Relaxed surfaces of InCu2GaSe4 (Pmn21)

Miller indices refer to the conventional cell with roughly a = 8.1 Å, b = 7.0 Å, c = 6.6 Å. A slab's termination, or an adsorbate's site, needn't be the most stable one. Unless it was free, the lattice is the bulk crystal's, which may come from another functional.

A (010) slab (8 Cu, 4 Ga, 4 In and 16 Se atoms), relaxed in r2SCAN:
32
Lattice="6.6319 0 0 0 8.0323 0 0 0 26.1026" pbc="T T F"
Se 5.785 2.104 7.097
Se 5.785 5.928 7.097
Cu 3.596 2.026 7.871
Cu 3.596 6.006 7.871
Se 2.387 4.016 8.192
In 6.534 0 8.44
Ga 6.552 4.016 8.367
Se 2.562 0 8.466
In 3.298 4.016 10.66
Se 5.921 4.016 10.717
Ga 3.285 0 10.789
Se 5.717 0 10.915
Cu 0.009 2.016 11.846
Cu 0.009 6.016 11.846
Se 2.413 1.925 11.992
Se 2.413 6.108 11.992
Se 5.729 2.092 14.11
Se 5.729 5.941 14.11
Cu 3.324 2 14.257
Cu 3.324 6.032 14.257
Se 2.401 4.016 15.187
Ga 6.601 4.016 15.313
Se 2.605 0 15.386
In 6.614 0 15.442
Se 5.878 4.016 17.637
Ga 3.236 0 17.735
In 3.218 4.016 17.663
Se 5.703 0 17.911
Cu 0.28 1.99 18.232
Cu 0.28 6.042 18.232
Se 2.47 1.912 19.006
Se 2.47 6.12 19.006
